Relaxed structures: amorphous Fe71B19P10

A learned potential made each cell by melting and quenching, and DFT then relaxed it at 0 K.

A cell of the glass, with its volume free (B18Fe69P10), relaxed in r2SCAN:
97
Lattice="10.0942 0 0 0 10.0942 0 0 0 10.0942" pbc="T T T"
P 3.37 3.751 0.06
B 5.352 8.14 0.286
P 9.718 3.478 0.423
Fe 6.613 6.325 0.416
Fe 0.787 7.281 0.514
P 2.215 0.544 0.767
Fe 8.056 0.301 0.909
Fe 7.415 3.079 0.918
Fe 4.246 5.892 0.867
Fe 5.201 10.074 0.959
Fe 4.986 2.804 1.409
B 6.008 4.695 1.62
Fe 0.108 1.59 1.751
Fe 2.317 2.772 1.781
P 8.525 6.989 1.798
Fe 6.829 8.515 1.779
P 2.195 5.931 1.92
Fe 1.954 8.844 2.12
Fe 0.402 4.213 2.301
Fe 8.155 4.888 2.301
Fe 4.411 7.896 2.353
Fe 9.381 9.002 2.411
Fe 3.513 0.691 2.62
Fe 6.563 1.226 2.594
B 8.587 0.797 2.827
Fe 0.36 6.789 2.964
B 5.272 9.743 3.033
Fe 4.291 5.236 3.233
Fe 6.43 6.341 3.167
Fe 6.136 3.566 3.394
P 3.961 2.71 3.466
Fe 8.576 2.736 3.585
Fe 2.049 4.734 3.847
B 0.883 8.682 3.821
B 2.081 9.955 3.948
Fe 0.153 0.566 4.099
P 0.727 2.819 4.137
Fe 2.483 7.196 4.111
Fe 6.629 8.685 4.108
Fe 3.86 9.236 4.526
P 7.678 4.769 4.55
Fe 7.83 0.624 4.737
Fe 9.844 5.258 4.691
Fe 5.276 1.08 4.816
Fe 9.394 8.061 4.881
Fe 4.78 7.153 4.952
B 3.361 5.508 5.18
Fe 2.756 1.418 5.319
Fe 4.108 3.482 5.506
Fe 5.733 5.161 5.566
Fe 6.736 2.855 5.692
Fe 7.376 6.991 5.856
Fe 1.47 9.385 5.908
Fe 1.715 3.902 5.991
B 7.801 9.034 5.97
B 9.341 10.021 5.956
Fe 9.252 2.23 6.188
Fe 5.76 9.191 6.23
Fe 1.636 6.658 6.28
B 3.949 0.078 6.414
B 9.438 6.542 6.386
B 0.272 5.089 6.699
Fe 8.327 4.769 6.751
B 5.412 7.16 6.902
Fe 3.435 8.179 7.024
P 1.452 2.037 7.13
Fe 3.897 5.547 7.131
Fe 7.507 0.659 7.207
Fe 5.018 1.744 7.35
B 5.293 3.856 7.258
Fe 9.292 8.422 7.386
Fe 0.046 0.494 7.797
B 1.72 5.008 7.782
Fe 6.445 5.611 7.902
B 8.273 6.599 7.928
Fe 2.637 0.379 8.017
Fe 3.126 3.355 7.998
Fe 7.256 3.082 8.055
Fe 0.051 3.613 8.141
Fe 6.955 8.185 8.053
P 1.371 8.436 8.24
Fe 0.134 6.334 8.394
Fe 5.008 9.587 8.476
Fe 2.52 6.543 8.889
Fe 4.81 6.987 8.873
B 8.295 9.805 8.963
Fe 8.907 1.77 9.306
Fe 5.48 4.074 9.425
Fe 8.39 4.991 9.437
Fe 6.402 1.397 9.52
Fe 1.377 2.129 9.551
Fe 3.923 1.532 9.733
Fe 8.583 7.855 9.835
B 6.767 9.254 9.839
Fe 1.424 4.761 10.017
Fe 3.23 8.673 10.018
Fe 0.245 9.652 10.055

A cell of the glass, with its volume free (B20Fe73P10), relaxed in r2SCAN:
103
Lattice="10.2788 0 0 0 10.2788 0 0 0 10.2788" pbc="T T T"
Fe 4.965 0.357 0.021
Fe 1.504 7.026 0.093
Fe 7.217 1.719 0.228
Fe 1.796 3.135 0.541
P 0.393 1.253 0.564
Fe 4.928 5.496 0.735
Fe 1 9.338 0.735
B 9.002 8.352 0.812
Fe 7.227 9.681 0.832
Fe 6.305 7.446 1.128
B 3.219 9.941 1.206
B 8.634 6.767 1.627
P 8.167 3.445 1.678
P 3.684 3.898 1.725
B 5.952 0.845 1.828
Fe 10.123 4.931 1.75
Fe 5.851 3.12 1.907
Fe 7.238 5.405 1.939
B 4.318 7.205 1.86
Fe 3.88 1.532 2.041
Fe 2.614 5.906 1.959
Fe 2.564 8.286 2.101
Fe 0.206 7.445 2.196
Fe 4.964 9.222 2.183
Fe 9.999 2.4 2.322
Fe 9.334 10.084 2.344
Fe 1.655 0.774 2.433
Fe 7.648 1.54 2.777
Fe 7.913 8.139 2.867
B 6.837 9.897 2.918
B 0.946 9.158 3.039
Fe 1.907 3.537 3.089
Fe 5.02 5.735 3.154
P 0.991 5.628 3.634
B 3.82 7.54 3.583
Fe 9.08 6.174 3.688
Fe 5.44 0.983 3.912
Fe 4.346 3.45 3.883
Fe 3.28 9.621 3.933
B 0.838 2.023 3.982
Fe 6.952 3.793 4.025
B 9.758 8.503 4.023
P 6.873 6.236 4.108
Fe 9.965 3.913 4.349
Fe 3.075 5.578 4.487
Fe 1.632 7.666 4.496
Fe 5.759 8.665 4.476
Fe 2.857 1.591 4.604
Fe 8.142 9.88 4.646
Fe 0.587 0.044 4.678
Fe 9.101 1.738 4.656
B 7.032 1.883 4.786
Fe 8.068 7.585 5.472
Fe 8.164 5.115 5.75
P 2.984 3.617 5.799
Fe 5.165 5.197 5.763
Fe 3.889 7.695 5.842
Fe 5.227 2.573 5.944
Fe 4.573 0.043 6.017
Fe 0.739 2.297 6.024
Fe 0.191 6.048 5.961
Fe 2.352 9.508 6.172
Fe 6.835 0.628 6.35
Fe 10.152 8.611 6.251
Fe 7.948 2.89 6.388
B 9.869 4 6.391
B 1.737 7.615 6.728
B 8.057 9.256 6.684
Fe 2.725 5.761 6.844
B 0.938 0.412 6.863
Fe 6.098 8.459 6.984
Fe 9.262 0.531 7.073
Fe 2.747 1.496 7.192
P 7.048 6.386 7.173
Fe 6.461 4.295 7.679
Fe 4.046 3.749 7.796
Fe 1.312 3.915 7.75
Fe 8.997 4.75 8.128
Fe 4.723 6.596 8.128
Fe 0.648 6.656 8.209
Fe 8.693 7.92 8.178
Fe 4.001 9.489 8.198
Fe 6 1.967 8.289
B 2.709 7.422 8.296
Fe 1.203 9.172 8.374
P 8.368 2.069 8.484
Fe 0.643 1.661 8.579
Fe 7.216 10.102 8.554
B 4.062 1.457 8.72
B 2.674 2.643 8.96
B 5.182 4.795 9.178
Fe 2.975 5.279 9.399
Fe 6.857 6.367 9.377
P 5.836 8.543 9.419
B 10.119 8.129 9.696
Fe 9.305 10.084 9.71
P 0.638 4.883 9.758
Fe 2.522 0.776 9.932
Fe 7.071 4.069 9.975
Fe 4.516 2.994 10.094
Fe 9.486 3.169 10.088
Fe 9.185 6.294 10.114
Fe 3.678 8.075 10.23

A cell of the glass, with its volume free (B18Fe69P10), relaxed in r2SCAN:
97
Lattice="10.0964 0 0 0 10.0964 0 0 0 10.0964" pbc="T T T"
B 8.996 6.733 0.039
Fe 2.949 1.711 0.195
Fe 1.233 3.832 0.269
B 6.435 4.322 0.291
Fe 4.543 5.417 0.484
Fe 7.547 0.945 0.578
B 7.471 2.979 0.627
Fe 7.065 6.255 0.595
P 6.704 8.957 0.703
Fe 0.603 7.849 0.92
Fe 5.3 2.743 0.967
Fe 4.95 0.352 1.163
B 3.927 7.102 1.327
Fe 9.898 0.157 1.408
Fe 2.117 5.967 1.428
Fe 3.181 8.922 1.401
Fe 9.553 5.465 1.544
P 1.343 1.994 1.719
Fe 9.223 2.614 1.685
Fe 8.396 7.844 1.724
Fe 3.264 3.802 1.898
B 3.394 1.478 2.13
Fe 5.751 4.674 2.441
Fe 5.742 7.531 2.355
Fe 7.011 2.229 2.617
B 8.526 0.786 2.779
P 1.447 8.955 2.785
P 8.224 4.15 2.946
Fe 0.702 3.962 2.954
Fe 6.286 9.971 3.037
B 2.382 5.075 3.31
Fe 4.793 2.103 3.44
Fe 7.596 6.225 3.389
Fe 0.628 6.617 3.396
Fe 3.694 6.661 3.413
Fe 9.448 8.961 3.434
B 7.518 8.305 3.581
Fe 0.474 1 3.704
Fe 3.284 10.041 3.693
Fe 2.422 2.491 3.857
B 5.667 5.908 4.162
Fe 4.132 4.347 4.434
B 6.492 1.612 4.556
Fe 8.632 2.363 4.55
Fe 6.568 3.81 4.626
Fe 7.86 0.033 4.709
Fe 9.229 4.853 4.836
Fe 6.093 7.978 4.928
Fe 1.391 8.331 4.99
B 3.602 1.384 5.192
Fe 1.76 5.037 5.197
Fe 8.722 7.414 5.198
P 0.678 3.065 5.283
P 3.606 8.451 5.356
Fe 5.246 0.122 5.452
B 5.086 2.339 5.512
B 0.461 6.505 5.595
P 9.793 9.661 5.703
Fe 4.516 6.429 5.809
Fe 7.021 5.811 5.928
Fe 1.521 1.057 5.956
Fe 2.957 3.003 6.286
Fe 6.886 1.808 6.537
B 3.364 4.994 6.475
Fe 5.228 3.956 6.812
P 7.603 3.971 6.971
Fe 7.578 9.008 6.957
Fe 9.431 2.675 7.119
Fe 9.73 5.239 7.105
Fe 10.004 7.839 7.146
Fe 2.064 6.747 7.151
Fe 2.235 9.276 7.325
Fe 4.356 1.421 7.411
P 6.144 7.191 7.436
Fe 4.517 8.563 7.358
Fe 0.079 0.073 7.85
Fe 1.927 4.425 7.861
P 8.123 0.901 8.224
Fe 4.128 5.963 8.166
Fe 8.22 6.747 8.223
Fe 1.733 1.985 8.254
B 0.206 3.706 8.638
Fe 6.301 5.205 8.562
Fe 6.528 2.687 8.828
B 0.912 8.238 8.812
Fe 6.115 10.08 8.752
Fe 3.907 3.531 8.991
Fe 0.583 6.055 9.226
Fe 3.723 9.861 9.18
B 4.878 1.538 9.451
Fe 2.756 7.534 9.525
Fe 8.88 8.877 9.516
Fe 9.721 1.838 9.604
Fe 8.567 4.456 9.61
B 2.651 5.294 9.595
Fe 5.217 7.672 9.749
Fe 1.428 9.961 9.808

A cell of the glass, with its volume free (B20Fe73P10), relaxed in r2SCAN:
103
Lattice="10.2974 0 0 0 10.2974 0 0 0 10.2974" pbc="T T T"
Fe 9.308 9.749 0.029
Fe 9.61 5.833 0.059
P 3.739 9.843 0.096
Fe 5.566 1.922 0.298
Fe 3.364 7.248 0.429
Fe 0.812 7.893 0.394
Fe 7.319 4.038 0.754
B 5.996 7.63 0.772
B 9.137 7.751 0.992
B 3.707 2.79 1.247
Fe 1.842 5.473 1.292
Fe 8.185 1.119 1.405
Fe 7.529 6.416 1.382
Fe 1.993 9.784 1.468
Fe 1.728 3.054 1.616
Fe 9.577 3.158 1.596
Fe 4.908 5.871 1.644
Fe 3.947 0.902 1.94
Fe 4.773 8.77 1.897
Fe 0.325 0.932 2.006
Fe 5.356 3.392 2.093
B 3.449 4.384 2.132
P 6.153 0.434 2.197
Fe 7.536 8.758 2.18
Fe 10.229 6.472 2.411
P 1.792 7.737 2.421
Fe 9.981 8.994 2.462
B 6.511 4.908 2.637
B 0.314 4.465 2.792
Fe 8.501 5.012 2.839
B 2.076 1.056 3.074
Fe 7.416 2.787 3.107
B 9.276 1.766 3.279
Fe 3.467 2.655 3.409
Fe 3.505 6.842 3.499
Fe 6.288 6.759 3.518
B 9.32 3.469 3.674
Fe 2.012 4.992 3.824
Fe 7.76 0.464 3.943
Fe 2.622 9.402 3.879
Fe 0.902 2.712 3.99
B 5.484 2.836 4.015
Fe 4.607 4.76 4.038
Fe 8.548 7.174 3.967
P 4.9 8.517 4.137
Fe 5.08 0.716 4.301
B 8.882 9.104 4.258
Fe 0.136 0.215 4.409
Fe 0.594 7.756 4.568
Fe 10.007 5.125 4.806
Fe 6.853 4.393 4.905
B 2.74 3.463 5.023
B 6.644 2.152 5.096
Fe 2.599 1.239 5.158
Fe 8.799 2.284 5.317
Fe 6.902 8.815 5.327
Fe 5.172 6.761 5.701
B 1.32 6.039 5.828
Fe 4.612 2.898 5.858
Fe 2.834 7.513 5.87
Fe 3.291 5.166 6.026
Fe 7.802 6.346 6.026
Fe 4.202 9.498 5.955
P 0.536 1.583 6.163
Fe 9.242 8.544 6.251
Fe 1.223 3.904 6.365
P 8.701 4.312 6.461
Fe 1.442 9.643 6.5
Fe 6.183 0.692 6.618
B 4.004 1.118 6.601
B 0.92 7.596 6.695
Fe 7.071 2.883 7.07
Fe 5.598 4.81 7.219
B 8.1 1.156 7.347
Fe 10.093 5.911 7.39
B 4.339 8.028 7.371
B 5.693 9.161 7.419
Fe 6.387 7.253 7.695
Fe 2.039 1.762 7.839
Fe 9.61 2.716 7.756
B 8.434 7.29 7.84
Fe 9.902 0.307 7.939
P 3.17 3.863 7.932
Fe 7.69 9.469 8.011
Fe 4.762 2.203 8.246
Fe 3.88 6.19 8.204
Fe 3.92 10.183 8.212
Fe 2.431 8.103 8.286
Fe 7.956 5.292 8.511
Fe 10.191 8.157 8.482
P 6.265 3.611 9.126
Fe 7.827 1.645 9.316
P 1.514 6.233 9.345
Fe 1.512 10.028 9.347
Fe 1.217 3.924 9.383
Fe 5.039 8.295 9.362
P 9.23 3.647 9.722
Fe 5.861 5.902 9.76
Fe 7.719 7.797 9.761
Fe 0.248 1.695 10.009
Fe 2.914 1.724 10
Fe 3.794 4.354 10.158
Fe 6.6 9.931 10.289
